Relaxed point defects in GeLa2Te2Sr (P-3m1)

Each is one defect in a periodic cell, named by the atoms that it adds and removes. Nearby atoms may have rearranged, and its site needn't be the most stable one. Unless it was free, the lattice is the bulk crystal's, which may come from another functional.

One interstitial La atom (Ge9La19Sr9Te18, charge +3), loosely relaxed in r2SCAN+rVV10:
55
Lattice="-13.6288 0 0 -6.8144 -11.8029 0 -6.8144 3.9343 11.3949" pbc="T T T"
Ge -15.889 -3.945 -0.001
Ge -6.831 -3.944 0.002
La -18.175 -10.5 0.928
La -11.36 -9.184 1.683
La -15.595 -9 1.741
La -13.63 -5.248 1.68
La -9.083 -5.246 1.679
La -4.54 -5.22 1.673
La -6.788 -1.324 1.676
La -2.295 -1.328 1.681
La -7.119 -9.003 1.751
La -11.359 -1.671 1.758
Te -11.361 -6.559 3.705
Te -15.913 -6.511 3.738
Te -6.805 -6.509 3.739
Te -13.675 -2.644 3.74
Te -9.041 -2.644 3.742
Te -4.543 -2.619 3.69
Te -6.784 1.276 3.737
Te -2.31 1.277 3.737
Te -11.367 1.303 3.92
Sr -13.638 -7.875 5.681
Sr -9.079 -7.875 5.68
Sr -18.17 -7.838 5.738
Sr -20.409 -3.914 5.699
Sr -15.932 -3.917 5.698
Sr -11.358 -3.927 5.684
Sr -18.173 -0.034 5.698
Sr -13.658 -0.019 5.748
Sr -9.062 -0.014 5.744
Te -22.671 -5.221 7.642
Te -13.67 -5.22 7.645
Te -18.169 2.575 7.649
Te -18.17 -5.24 7.697
Te -20.43 -1.316 7.698
Te -15.913 -1.319 7.698
Te -11.355 -1.327 7.705
Te -13.638 2.629 7.703
Te -9.075 2.627 7.703
La -11.353 -6.549 9.376
La -15.93 -6.55 9.707
La -20.406 -6.549 9.702
La -22.696 -2.591 9.701
La -18.169 -2.618 9.692
La -13.647 -2.591 9.704
La -20.457 1.288 9.709
La -15.885 1.283 9.705
La -11.359 1.314 9.719
Ge -18.172 -7.859 11.394
Ge -20.403 -3.915 11.375
Ge -15.941 -3.918 11.379
Ge -11.355 -3.902 11.371
Ge -18.174 -0.048 11.384
Ge -15.869 3.921 11.376
Ge -6.852 3.918 11.381

One interstitial La atom (Ge9La19Sr9Te18, charge +2, atomic moments summing to 0.4 μB), loosely relaxed in r2SCAN+rVV10:
55
Lattice="-13.6288 0 0 -6.8144 -11.8029 0 -6.8144 3.9343 11.3949" pbc="T T T"
Ge -15.895 -3.938 0
Ge -6.824 -3.943 0.003
La -18.171 -10.497 0.927
La -11.361 -9.186 1.672
La -15.603 -9.012 1.73
La -7.11 -9.02 1.727
La -13.639 -5.244 1.667
La -9.083 -5.246 1.673
La -4.528 -5.226 1.665
La -11.371 -1.654 1.747
La -6.794 -1.316 1.672
La -2.284 -1.327 1.67
Te -11.364 -6.556 3.708
Te -15.912 -6.516 3.744
Te -6.804 -6.515 3.734
Te -13.673 -2.641 3.748
Te -9.047 -2.645 3.74
Te -4.545 -2.618 3.688
Te -6.782 1.281 3.743
Te -2.312 1.286 3.74
Te -11.369 1.298 3.929
Sr -22.706 -7.871 5.688
Sr -13.638 -7.875 5.685
Sr -18.175 -7.84 5.74
Sr -20.409 -3.917 5.698
Sr -15.935 -3.915 5.699
Sr -11.358 -3.924 5.69
Sr -18.17 -0.035 5.701
Sr -9.061 -0.017 5.747
Sr -13.662 -0.017 5.752
Te -22.672 -5.213 7.641
Te -13.669 -5.223 7.643
Te -18.174 2.575 7.647
Te -18.167 -5.244 7.695
Te -20.43 -1.319 7.694
Te -15.911 -1.318 7.7
Te -11.356 -1.321 7.705
Te -13.635 2.626 7.699
Te -9.075 2.626 7.703
La -11.355 -6.548 9.401
La -20.42 -6.554 9.706
La -15.93 -6.551 9.717
La -22.701 -2.597 9.712
La -18.18 -2.621 9.696
La -13.645 -2.597 9.714
La -20.458 1.286 9.72
La -15.895 1.293 9.712
La -11.362 1.313 9.723
Ge -22.67 -7.873 11.357
Ge -18.176 -7.862 11.393
Ge -20.396 -3.913 11.373
Ge -15.938 -3.913 11.376
Ge -11.333 -3.891 11.365
Ge -18.161 -0.049 11.378
Ge -6.857 3.901 11.391

Te in place of one Ge atom (Ge8La18Sr9Te19, charge +2), loosely relaxed in r2SCAN+rVV10:
54
Lattice="-13.6288 0 0 -6.8144 -11.8029 0 -6.8144 3.9343 11.3949" pbc="T T T"
Ge -18.184 -7.89 0.002
Ge -15.887 -3.914 0.002
Ge -11.367 -3.917 0.001
Ge -6.814 -3.933 0.003
Te -13.626 -0.001 0.002
Ge -9.114 0 0.001
La -15.887 -9.177 1.68
La -11.363 -9.172 1.671
La -6.812 -9.021 1.73
La -13.625 -5.258 1.681
La -9.08 -5.244 1.661
La -4.547 -5.245 1.659
La -11.219 -1.391 1.729
La -2.406 -1.395 1.731
La -6.814 -1.319 1.657
Te -18.187 -10.5 3.679
Te -13.626 -10.5 3.705
Te -9.072 -10.5 3.674
Te -15.908 -6.553 3.707
Te -11.352 -6.556 3.708
Te -6.815 -6.523 3.737
Te -13.628 -2.605 3.68
Te -9.056 -2.64 3.736
Te -4.574 -2.639 3.735
Sr -22.723 -7.885 5.699
Sr -18.163 -7.883 5.699
Sr -13.628 -7.871 5.695
Sr -15.884 -3.934 5.699
Sr -11.372 -3.935 5.698
Sr -6.814 -3.935 5.698
Sr -18.161 0.015 5.698
Sr -13.629 0.001 5.701
Sr -9.093 0.013 5.697
Te -13.627 -5.264 7.716
Te -22.683 -5.23 7.66
Te -18.201 -5.229 7.661
Te -20.441 -1.347 7.66
Te -15.905 -1.315 7.689
Te -11.349 -1.317 7.688
Te -18.186 2.632 7.72
Te -13.628 2.631 7.69
Te -9.07 2.63 7.717
La -20.443 -6.552 9.738
La -24.848 -6.476 9.665
La -16.035 -6.479 9.666
La -22.712 -2.625 9.736
La -18.177 -2.625 9.736
La -13.628 -2.612 9.715
La -20.445 1.152 9.667
La -15.893 1.305 9.717
La -11.368 1.303 9.717
Ge -15.887 -3.951 11.392
Ge -20.446 -3.934 11.391
Ge -11.328 3.934 11.393

Te in place of one Sr atom (Ge9La18Sr8Te19, charge +2), relaxed in r2SCAN+rVV10:
54
Lattice="-13.6288 0 0 -6.8144 -11.8029 0 -6.8144 3.9343 11.3949" pbc="T T T"
Ge -13.627 -0.008 -0.001
La -6.811 -9.187 1.643
La -11.354 -1.322 1.641
La -2.266 -1.326 1.635
La -15.93 -9.177 1.67
La -11.32 -9.183 1.667
La -13.631 -5.275 1.663
La -9.073 -5.249 1.67
La -4.551 -5.245 1.673
La -6.813 -1.306 1.666
Te -13.629 -10.466 3.687
Te -15.902 -6.572 3.697
Te -11.356 -6.572 3.696
Te -6.813 -6.591 3.71
Te -13.627 -2.614 3.689
Te -9.086 -2.621 3.698
Te -4.54 -2.616 3.701
Te -15.766 1.194 3.843
Te -11.482 1.192 3.826
Sr -22.717 -7.865 5.711
Sr -18.167 -7.873 5.707
Sr -13.627 -7.861 5.709
Sr -15.901 -3.938 5.676
Sr -11.353 -3.94 5.673
Sr -6.813 -3.947 5.677
Te -13.632 -0.003 5.691
Sr -9.046 -0.005 5.69
Sr -4.583 0.001 5.696
Te -11.488 -1.201 7.543
Te -15.774 -1.198 7.559
Te -22.716 -5.231 7.689
Te -18.165 -5.237 7.686
Te -13.624 -5.212 7.675
Te -20.444 -1.342 7.698
Te -18.166 2.615 7.689
Te -13.63 2.609 7.698
Te -9.086 2.611 7.684
La -24.998 -6.559 9.712
La -15.886 -6.564 9.708
La -20.438 -6.532 9.722
La -22.751 -2.623 9.722
La -18.141 -2.627 9.714
La -13.628 -2.618 9.744
La -20.446 1.303 9.716
La -15.899 1.317 9.748
La -11.359 1.316 9.748
Ge -22.708 -7.827 11.391
Ge -18.172 -7.836 11.389
Ge -20.442 -3.937 11.392
Ge -15.896 -3.938 11.387
Ge -11.36 -3.935 11.39
Ge -22.71 -0.036 11.39
Ge -18.179 -0.043 11.388
Ge -13.626 0.004 11.387

Te in place of one Sr atom (Ge9La18Sr8Te19, charge -2), loosely relaxed in r2SCAN+rVV10:
54
Lattice="-13.6288 0 0 -6.8144 -11.8029 0 -6.8144 3.9343 11.3949" pbc="T T T"
Ge -13.631 -7.891 0.047
Ge -6.821 -3.938 0.02
La -9.095 -5.238 1.63
La -4.543 -5.242 1.632
La -11.366 -1.31 1.647
La -6.813 -1.326 1.603
La -2.26 -1.311 1.649
La -15.97 -9.204 1.674
La -11.29 -9.201 1.678
La -6.813 -9.215 1.677
La -13.633 -5.227 1.682
Te -13.631 -10.429 3.617
Te -13.624 -2.616 3.58
Te -18.198 -10.516 3.694
Te -9.064 -10.519 3.695
Te -6.818 -6.55 3.686
Te -15.922 -6.514 3.728
Te -11.339 -6.516 3.728
Te -9.07 -2.617 3.684
Te -4.559 -2.618 3.683
Sr -9.017 0.085 5.542
Sr -4.613 0.084 5.547
Sr -22.685 -7.914 5.669
Sr -18.198 -7.913 5.669
Sr -13.629 -7.825 5.666
Sr -6.815 -3.935 5.693
Sr -15.822 -3.788 5.689
Sr -11.433 -3.792 5.691
Te -13.641 -0.937 7.1
Te -22.746 -5.246 7.642
Te -18.143 -5.244 7.637
Te -20.447 -1.3 7.643
Te -18.186 2.636 7.648
Te -9.067 2.634 7.646
Te -20.434 -9.021 7.702
Te -13.631 -5.259 7.673
Te -16.45 -1.3 7.699
Te -10.819 -1.283 7.688
La -15.853 1.272 9.641
La -11.409 1.279 9.647
La -24.985 -6.567 9.713
La -20.446 -6.557 9.725
La -15.913 -6.57 9.705
La -13.636 -2.633 9.708
La -20.447 1.297 9.713
La -22.649 -2.691 9.802
La -18.252 -2.694 9.804
Ge -13.633 -7.867 11.347
Ge -15.907 -3.952 11.393
Ge -24.987 -3.949 11.39
Ge -18.167 0.004 11.378
Ge -9.103 -0.001 11.38
Ge -15.908 3.921 11.361
Ge -11.347 3.922 11.366

Te in place of one La atom (Ge9La17Sr9Te19, charge +1), loosely relaxed in r2SCAN+rVV10:
54
Lattice="-13.6288 0 0 -6.8144 -11.8029 0 -6.8144 3.9343 11.3949" pbc="T T T"
Ge -15.915 -11.79 0.029
Ge -11.34 -11.786 0.031
Ge -13.63 -7.87 0.04
Ge -15.908 -3.92 0.04
Ge -11.346 -3.918 0.041
Ge -6.813 -3.938 0.028
Te -6.826 -9.186 0.874
La -15.877 -9.223 1.745
La -11.384 -9.221 1.748
La -13.627 -5.236 1.702
La -9.047 -5.208 1.747
La -4.581 -5.208 1.747
La -6.814 -1.304 1.679
La -11.305 -1.289 1.75
La -2.322 -1.29 1.752
Te -18.134 -10.5 3.721
Te -9.128 -10.5 3.723
Te -15.904 -6.549 3.719
Te -11.356 -6.549 3.721
Te -6.815 -6.507 3.726
Te -13.63 -2.607 3.723
Te -9.074 -2.606 3.748
Te -4.559 -2.607 3.747
Te -13.632 -10.505 3.754
Sr -22.687 -7.878 5.671
Sr -18.201 -7.88 5.669
Sr -13.629 -7.864 5.722
Sr -20.445 -3.94 5.734
Sr -15.898 -3.927 5.725
Sr -11.359 -3.927 5.726
Sr -18.161 0.01 5.735
Sr -9.101 0.011 5.735
Sr -13.629 0.053 5.662
Te -22.71 -5.236 7.707
Te -18.175 -5.24 7.707
Te -13.628 -5.241 7.704
Te -15.894 -1.297 7.704
Te -11.364 -1.296 7.702
Te -18.165 2.625 7.704
Te -13.629 2.635 7.716
Te -9.093 2.63 7.704
Te -20.445 -1.314 7.763
La -24.96 -6.57 9.703
La -15.922 -6.566 9.719
La -13.629 -2.587 9.706
La -15.901 1.316 9.749
La -11.363 1.315 9.75
La -20.448 -6.547 9.752
La -22.74 -2.619 9.769
La -18.158 -2.621 9.767
La -20.45 1.327 9.754
Ge -13.623 -7.851 11.322
Ge -15.88 -3.932 11.323
Ge -11.384 -3.944 11.322

Te in place of one La atom (Ge9La17Sr9Te19, charge -1), loosely relaxed in r2SCAN+rVV10:
54
Lattice="-13.6288 0 0 -6.8144 -11.8029 0 -6.8144 3.9343 11.3949" pbc="T T T"
Ge -15.91 -11.785 0.026
Ge -11.363 -11.794 0.019
Ge -13.625 -7.859 0.033
Ge -6.808 -3.954 0.028
Ge -11.329 -3.901 0.038
Ge -2.283 -3.906 0.033
Te -6.828 -9.198 0.677
La -15.883 -9.197 1.729
La -11.371 -9.209 1.729
La -13.63 -5.235 1.679
La -9.057 -5.23 1.725
La -4.561 -5.23 1.725
La -11.325 -1.277 1.728
La -6.814 -1.31 1.673
La -2.308 -1.278 1.727
Te -15.892 -6.54 3.743
Te -11.368 -6.543 3.739
Te -6.817 -6.523 3.742
Te -13.633 -2.607 3.737
Te -9.085 -2.615 3.743
Te -4.554 -2.611 3.747
Te -18.132 -10.497 3.752
Te -9.128 -10.495 3.755
Te -6.817 1.286 3.758
Sr -22.687 -7.873 5.668
Sr -18.201 -7.873 5.67
Sr -13.627 -7.884 5.719
Sr -20.446 -3.948 5.717
Sr -15.902 -3.916 5.721
Sr -11.358 -3.919 5.717
Sr -18.151 0.011 5.736
Sr -9.106 0.007 5.732
Sr -13.631 0.059 5.664
Te -13.625 -5.254 7.66
Te -22.729 -5.243 7.705
Te -18.162 -5.237 7.705
Te -20.441 -1.322 7.735
Te -15.873 -1.304 7.72
Te -11.384 -1.302 7.713
Te -18.154 2.64 7.716
Te -13.629 2.644 7.712
Te -9.099 2.632 7.708
La -22.718 -2.607 9.749
La -25.011 -6.523 9.765
La -20.448 -6.538 9.752
La -15.889 -6.535 9.751
La -13.623 -2.673 9.777
La -18.171 -2.606 9.76
La -20.443 1.322 9.75
La -15.892 1.316 9.757
La -11.366 1.316 9.751
Ge -24.865 -3.883 11.392
Ge -16.019 -3.905 11.384
Ge -20.464 3.839 11.369

Ge in place of one Te atom (Ge10La18Sr9Te17, charge -1, atomic moments summing to 0.5 μB), relaxed in r2SCAN+rVV10:
54
Lattice="-13.6288 0 0 -6.8144 -11.8029 0 -6.8144 3.9343 11.3949" pbc="T T T"
Ge -13.625 -7.879 0.014
Ge -9.086 -7.878 0.016
Ge -15.897 -3.936 0.006
Ge -6.811 -3.937 0.004
Ge -4.538 -0.013 0.008
La -13.621 -5.244 1.65
La -9.089 -5.247 1.645
La -6.817 -1.316 1.65
La -15.979 -9.218 1.73
La -11.352 -9.188 1.66
La -6.744 -9.215 1.723
La -4.542 -5.257 1.651
La -11.359 -1.251 1.72
La -2.265 -1.319 1.652
Ge -18.159 -10.45 3.489
Te -13.63 -10.486 3.711
Te -9.076 -10.491 3.715
Te -11.359 -6.561 3.716
Te -15.876 -6.531 3.706
Te -6.837 -6.528 3.707
Te -13.628 -2.638 3.713
Te -9.081 -2.647 3.713
Te -4.539 -2.62 3.714
Sr -18.175 -7.961 5.592
Sr -13.502 0.047 5.615
Sr -9.198 0.039 5.607
Sr -22.706 -7.867 5.707
Sr -13.633 -7.867 5.711
Sr -20.441 -3.933 5.711
Sr -15.897 -3.931 5.716
Sr -11.354 -3.937 5.71
Sr -18.168 -0.002 5.717
Te -22.714 -5.252 7.698
Te -18.168 -5.274 7.665
Te -13.622 -5.248 7.702
Te -20.476 -1.29 7.662
Te -15.856 -1.287 7.665
Te -11.353 -1.321 7.701
Te -18.167 2.635 7.694
Te -13.619 2.619 7.684
Te -9.094 2.619 7.682
La -15.899 -6.568 9.746
La -18.174 -2.622 9.728
La -20.445 1.314 9.744
La -11.359 1.309 9.742
La -24.987 -6.553 9.786
La -20.445 -6.574 9.753
La -22.72 -2.625 9.752
La -13.626 -2.623 9.752
La -15.899 1.313 9.75
Ge -11.352 -3.898 11.363
Ge -18.165 0.014 11.386
Ge -15.869 3.927 11.38
Ge -6.842 3.924 11.383

Ge in place of one La atom (Ge10La17Sr9Te18, charge +1), relaxed in r2SCAN+rVV10:
54
Lattice="-13.6288 0 0 -6.8144 -11.8029 0 -6.8144 3.9343 11.3949" pbc="T T T"
Ge -6.818 -3.932 0.019
Ge -9.089 0.002 0.021
Ge -4.54 0.006 0.024
Ge -13.63 -7.88 0.063
Ge -15.912 -3.924 0.06
Ge -11.344 -3.926 0.06
Ge -6.818 -9.193 0.317
La -15.91 -9.24 1.738
La -11.356 -9.239 1.744
La -13.627 -5.243 1.714
La -9.027 -5.224 1.745
La -4.604 -5.225 1.741
La -11.307 -1.271 1.741
La -6.813 -1.314 1.682
La -2.323 -1.27 1.745
Te -13.634 -10.507 3.734
Te -15.92 -6.561 3.707
Te -11.342 -6.562 3.708
Te -13.633 -2.6 3.711
Te -9.074 -2.613 3.733
Te -4.558 -2.615 3.732
Te -11.32 1.291 3.746
Te -2.315 1.29 3.746
Te -6.816 -6.505 3.751
Sr -22.683 -7.888 5.671
Sr -18.207 -7.886 5.671
Sr -13.63 -7.872 5.705
Sr -20.445 -3.924 5.734
Sr -15.904 -3.932 5.709
Sr -11.357 -3.931 5.708
Sr -18.182 -0.007 5.734
Sr -13.632 0.045 5.67
Sr -9.081 -0.007 5.735
Te -22.709 -5.229 7.707
Te -18.179 -5.23 7.706
Te -13.63 -5.241 7.659
Te -15.916 -1.312 7.71
Te -11.345 -1.309 7.708
Te -18.18 2.609 7.709
Te -13.629 2.628 7.725
Te -9.082 2.612 7.707
Te -20.448 -1.325 7.804
La -24.927 -6.591 9.677
La -15.966 -6.59 9.685
La -13.632 -2.557 9.685
La -20.447 -6.553 9.754
La -22.747 -2.636 9.811
La -18.151 -2.638 9.809
La -20.45 1.337 9.799
La -15.905 1.307 9.75
La -11.364 1.307 9.756
Ge -13.627 -7.748 11.354
Ge -15.785 -3.995 11.373
Ge -11.476 -3.999 11.373

Ge in place of one La atom (Ge10La17Sr9Te18, charge -1), loosely relaxed in r2SCAN+rVV10:
54
Lattice="-13.6288 0 0 -6.8144 -11.8029 0 -6.8144 3.9343 11.3949" pbc="T T T"
Ge -13.641 -7.874 0.036
Ge -11.356 -3.916 0.039
Ge -6.826 -3.93 0.014
Ge -2.299 -3.914 0.043
Ge -9.091 0.004 0.013
Ge -4.551 0.007 0.018
Ge -6.817 -9.185 0.967
La -15.929 -9.209 1.699
La -11.348 -9.205 1.701
La -9.053 -5.255 1.701
La -4.605 -5.258 1.701
La -13.639 -5.233 1.675
La -11.349 -1.258 1.7
La -6.821 -1.31 1.665
La -2.296 -1.253 1.705
Te -18.135 -10.503 3.729
Te -13.641 -10.492 3.717
Te -9.142 -10.495 3.731
Te -15.918 -6.549 3.71
Te -11.372 -6.549 3.714
Te -6.828 -6.497 3.742
Te -13.642 -2.606 3.717
Te -9.096 -2.61 3.717
Te -4.552 -2.616 3.712
Sr -18.213 -7.879 5.663
Sr -13.644 -7.877 5.707
Sr -9.072 -7.874 5.667
Sr -15.919 -3.922 5.708
Sr -11.359 -3.918 5.71
Sr -6.824 -3.918 5.721
Sr -18.184 -0.001 5.721
Sr -9.097 0.002 5.726
Sr -13.639 0.054 5.657
Te -13.637 -5.241 7.648
Te -22.716 -5.237 7.688
Te -18.184 -5.245 7.688
Te -20.454 -1.307 7.748
Te -15.9 -1.298 7.686
Te -11.378 -1.294 7.69
Te -18.176 2.624 7.684
Te -13.641 2.636 7.705
Te -9.112 2.63 7.687
La -25.005 -6.546 9.715
La -20.456 -6.54 9.745
La -15.898 -6.541 9.726
La -13.645 -2.641 9.727
La -15.915 1.311 9.747
La -11.373 1.313 9.749
La -22.782 -2.634 9.789
La -18.138 -2.639 9.784
La -20.465 1.368 9.775
Ge -13.629 -7.786 11.314
Ge -15.85 -3.964 11.32
Ge -11.433 -3.977 11.315

Sr in place of one Te atom (Ge9La18Sr10Te17, charge +2), relaxed in r2SCAN+rVV10:
54
Lattice="-13.6288 0 0 -6.8144 -11.8029 0 -6.8144 3.9343 11.3949" pbc="T T T"
Ge -15.884 -3.944 0.034
Ge -6.822 -3.943 0.036
Ge -4.539 0.011 0.033
Ge -18.172 -7.968 0.206
Ge -13.557 0.033 0.187
Ge -9.16 0.043 0.2
La -15.556 -8.969 1.542
La -7.159 -8.962 1.524
La -11.351 -1.754 1.512
La -11.352 -9.168 1.689
La -13.616 -5.256 1.686
La -9.084 -5.256 1.684
La -4.531 -5.245 1.732
La -6.813 -1.301 1.734
La -2.261 -1.302 1.732
Sr -18.19 -10.536 2.567
Te -9.075 -10.478 3.75
Te -11.352 -6.548 3.733
Te -13.602 -2.601 3.748
Te -9.105 -2.61 3.745
Te -13.625 -10.479 3.751
Te -15.893 -6.566 3.755
Te -6.813 -6.571 3.751
Te -4.543 -2.625 3.764
Sr -20.458 -3.94 5.729
Sr -15.882 -3.937 5.731
Sr -18.167 0.015 5.732
Sr -22.722 -7.86 5.75
Sr -18.166 -7.893 5.76
Sr -13.612 -7.859 5.751
Sr -11.353 -3.943 5.751
Sr -13.626 0.011 5.776
Sr -9.088 0.014 5.765
Te -18.17 -5.296 7.689
Te -20.476 -1.294 7.703
Te -15.865 -1.293 7.708
Te -11.356 -1.309 7.741
Te -9.076 2.629 7.749
Te -22.715 -5.244 7.76
Te -13.62 -5.24 7.759
Te -18.166 2.622 7.76
Te -13.63 2.632 7.75
La -18.176 -2.644 9.59
La -24.984 -6.559 9.825
La -20.428 -6.577 9.764
La -15.913 -6.578 9.764
La -22.727 -2.596 9.755
La -13.618 -2.595 9.758
La -20.466 1.307 9.753
La -15.874 1.301 9.754
La -11.355 1.314 9.804
Ge -20.327 -3.869 11.326
Ge -16.019 -3.866 11.319
Ge -18.165 -0.147 11.3

Sr in place of one Te atom (Ge9La18Sr10Te17, charge +4), loosely relaxed in r2SCAN+rVV10:
54
Lattice="-13.6288 0 0 -6.8144 -11.8029 0 -6.8144 3.9343 11.3949" pbc="T T T"
Ge -11.351 -11.783 0.021
Ge -15.883 -3.936 0.028
Ge -6.826 -3.937 0.03
Ge -18.171 -7.976 0.208
Ge -13.535 0.045 0.209
Ge -9.178 0.049 0.214
La -15.506 -8.939 1.537
La -7.212 -8.942 1.522
La -11.353 -1.798 1.509
La -11.356 -9.177 1.681
La -13.621 -5.248 1.68
La -9.086 -5.248 1.675
La -4.537 -5.244 1.732
La -6.813 -1.306 1.732
La -2.26 -1.308 1.734
Sr -18.178 -10.512 2.236
Te -13.662 -10.469 3.749
Te -9.045 -10.467 3.744
Te -20.43 -6.609 3.749
Te -11.356 -6.553 3.707
Te -13.578 -2.577 3.747
Te -9.125 -2.583 3.75
Te -15.913 -6.603 3.755
Te -4.54 -2.619 3.763
Sr -22.738 -7.852 5.749
Sr -11.356 -3.96 5.749
Sr -20.46 -3.945 5.714
Sr -15.876 -3.94 5.716
Sr -18.167 0.018 5.723
Sr -18.17 -7.758 5.812
Sr -13.6 -7.85 5.753
Sr -13.738 -0.058 5.815
Sr -8.972 -0.058 5.814
Te -18.17 -5.26 7.71
Te -20.444 -1.314 7.717
Te -15.896 -1.313 7.716
Te -11.353 -1.272 7.67
Te -13.601 2.602 7.68
Te -9.112 2.6 7.68
Te -22.705 -5.24 7.756
Te -13.632 -5.235 7.759
Te -18.165 2.609 7.765
La -18.174 -2.639 9.591
La -20.423 -6.592 9.74
La -15.919 -6.592 9.737
La -22.735 -2.584 9.733
La -13.61 -2.579 9.729
La -20.481 1.31 9.731
La -15.856 1.307 9.73
La -24.986 -6.55 9.767
La -11.359 1.316 9.787
Ge -20.335 -3.865 11.291
Ge -16.008 -3.86 11.288
Ge -18.166 -0.165 11.294

Sr in place of one Te atom (Ge9La18Sr10Te17, charge +3, atomic moments summing to 0.2 μB), relaxed in r2SCAN+rVV10:
54
Lattice="-13.6288 0 0 -6.8144 -11.8029 0 -6.8144 3.9343 11.3949" pbc="T T T"
Ge -11.356 -11.789 0.024
Ge -15.884 -3.941 0.029
Ge -6.825 -3.941 0.029
Ge -18.17 -7.97 0.209
Ge -13.548 0.041 0.2
Ge -9.169 0.046 0.209
La -15.514 -8.945 1.527
La -7.2 -8.943 1.515
La -11.351 -1.788 1.505
La -11.353 -9.176 1.675
La -13.62 -5.251 1.672
La -9.086 -5.252 1.67
La -4.537 -5.248 1.728
La -6.818 -1.303 1.729
La -2.262 -1.305 1.727
Sr -18.181 -10.518 2.347
Te -13.642 -10.471 3.743
Te -9.063 -10.47 3.741
Te -11.356 -6.553 3.71
Te -6.811 -6.59 3.746
Te -13.592 -2.596 3.742
Te -9.115 -2.603 3.744
Te -15.899 -6.586 3.75
Te -4.542 -2.622 3.755
Sr -22.733 -7.854 5.746
Sr -13.604 -7.854 5.749
Sr -11.354 -3.955 5.746
Sr -20.455 -3.941 5.72
Sr -15.883 -3.937 5.723
Sr -18.168 0.014 5.727
Sr -18.169 -7.872 5.76
Sr -13.636 -0.001 5.766
Sr -9.078 0.001 5.76
Te -18.17 -5.297 7.686
Te -20.478 -1.292 7.692
Te -15.862 -1.29 7.696
Te -11.356 -1.301 7.716
Te -13.624 2.62 7.722
Te -9.085 2.621 7.722
Te -22.712 -5.242 7.756
Te -13.625 -5.239 7.758
Te -18.166 2.619 7.762
La -18.173 -2.638 9.559
La -20.425 -6.579 9.748
La -15.917 -6.58 9.749
La -22.726 -2.592 9.743
La -13.616 -2.59 9.742
La -20.472 1.307 9.741
La -15.867 1.305 9.739
La -24.984 -6.55 9.802
La -11.356 1.317 9.793
Ge -20.319 -3.863 11.296
Ge -16.024 -3.858 11.293
Ge -18.166 -0.162 11.288

Sr in place of one Ge atom (Ge8La18Sr10Te18, charge +4), relaxed in r2SCAN+rVV10:
54
Lattice="-13.6288 0 0 -6.8144 -11.8029 0 -6.8144 3.9343 11.3949" pbc="T T T"
Ge -18.216 -7.977 0.002
Ge -9.055 -7.959 0.008
Ge -6.82 -3.957 0.04
Ge -15.896 -3.943 0.024
Ge -11.378 -3.934 0.022
Ge -4.542 -0.006 0.006
La -15.889 -9.196 1.714
La -11.376 -9.196 1.716
La -13.631 -5.284 1.722
La -4.561 -5.25 1.678
La -9.077 -5.25 1.674
La -11.276 -1.376 1.74
La -6.819 -1.354 1.69
La -2.34 -1.37 1.72
La -6.823 -9.046 1.813
Te -18.193 -10.511 3.703
Te -9.072 -10.514 3.7
Te -15.923 -6.561 3.731
Te -11.344 -6.561 3.733
Te -6.817 -6.568 3.727
Te -13.632 -2.608 3.689
Te -9.124 -2.6 3.69
Te -4.494 -2.591 3.673
Te -6.819 1.277 3.734
Sr -6.792 -3.868 5.458
Sr -22.727 -7.908 5.717
Sr -18.16 -7.909 5.723
Sr -13.632 -7.882 5.687
Sr -15.868 -3.931 5.707
Sr -11.391 -3.929 5.704
Sr -18.15 0.029 5.725
Sr -13.632 -0.01 5.735
Sr -9.113 0.029 5.726
Te -22.49 -5.121 7.492
Te -18.363 -5.139 7.521
Te -20.443 -1.459 7.579
Te -15.91 -1.326 7.718
Te -11.351 -1.328 7.718
Te -13.631 2.618 7.715
Te -13.626 -5.349 7.833
Te -18.27 2.692 7.871
Te -8.99 2.686 7.866
La -24.413 -6.258 9.495
La -16.434 -6.299 9.543
La -20.459 0.823 9.626
La -20.439 -6.563 9.745
La -13.636 -2.643 9.746
La -15.903 1.302 9.748
La -11.37 1.298 9.747
La -22.716 -2.619 9.765
La -18.174 -2.622 9.769
Sr -13.551 -7.596 10.303
Ge -22.744 -7.866 11.392
Ge -20.448 -3.944 11.393

Sr in place of one Ge atom (Ge8La18Sr10Te18, charge +5, atomic moments summing to 0.2 μB), loosely relaxed in r2SCAN+rVV10:
54
Lattice="-13.6288 0 0 -6.8144 -11.8029 0 -6.8144 3.9343 11.3949" pbc="T T T"
Ge -18.231 -7.999 0.003
Ge -9.04 -7.985 0.01
Ge -13.634 -7.875 0.002
Ge -6.821 -3.951 0.045
Ge -15.88 -3.917 0.022
Ge -11.384 -3.913 0.027
Ge -4.504 -0.001 0.003
La -15.893 -9.196 1.735
La -11.375 -9.193 1.739
La -13.629 -5.275 1.747
La -9.075 -5.254 1.676
La -4.561 -5.252 1.675
La -2.357 -1.373 1.747
La -6.817 -1.346 1.681
La -6.822 -9.039 1.837
La -11.267 -1.387 1.768
Te -18.2 -10.516 3.707
Te -9.067 -10.516 3.704
Te -15.931 -6.556 3.733
Te -11.336 -6.557 3.737
Te -6.815 -6.565 3.729
Te -13.634 -2.595 3.688
Te -9.122 -2.602 3.692
Te -4.497 -2.595 3.679
Te -6.819 1.267 3.739
Sr -6.796 -3.873 5.453
Sr -22.724 -7.906 5.717
Sr -18.162 -7.909 5.724
Sr -13.632 -7.881 5.674
Sr -15.866 -3.925 5.702
Sr -11.391 -3.923 5.697
Sr -18.147 0.025 5.725
Sr -13.633 -0.009 5.745
Sr -9.114 0.026 5.727
Te -22.494 -5.115 7.489
Te -18.367 -5.13 7.516
Te -20.442 -1.475 7.573
Te -15.914 -1.329 7.719
Te -11.348 -1.331 7.718
Te -13.631 2.628 7.717
Te -13.625 -5.357 7.837
Te -18.284 2.702 7.893
Te -8.966 2.697 7.9
La -16.45 -6.282 9.51
La -24.4 -6.247 9.469
La -20.446 0.781 9.594
La -20.446 -6.561 9.745
La -13.636 -2.645 9.729
La -15.901 1.297 9.731
La -11.372 1.294 9.732
La -22.721 -2.621 9.763
La -18.169 -2.621 9.771
Sr -13.556 -7.617 10.236
Ge -22.787 -7.867 11.392
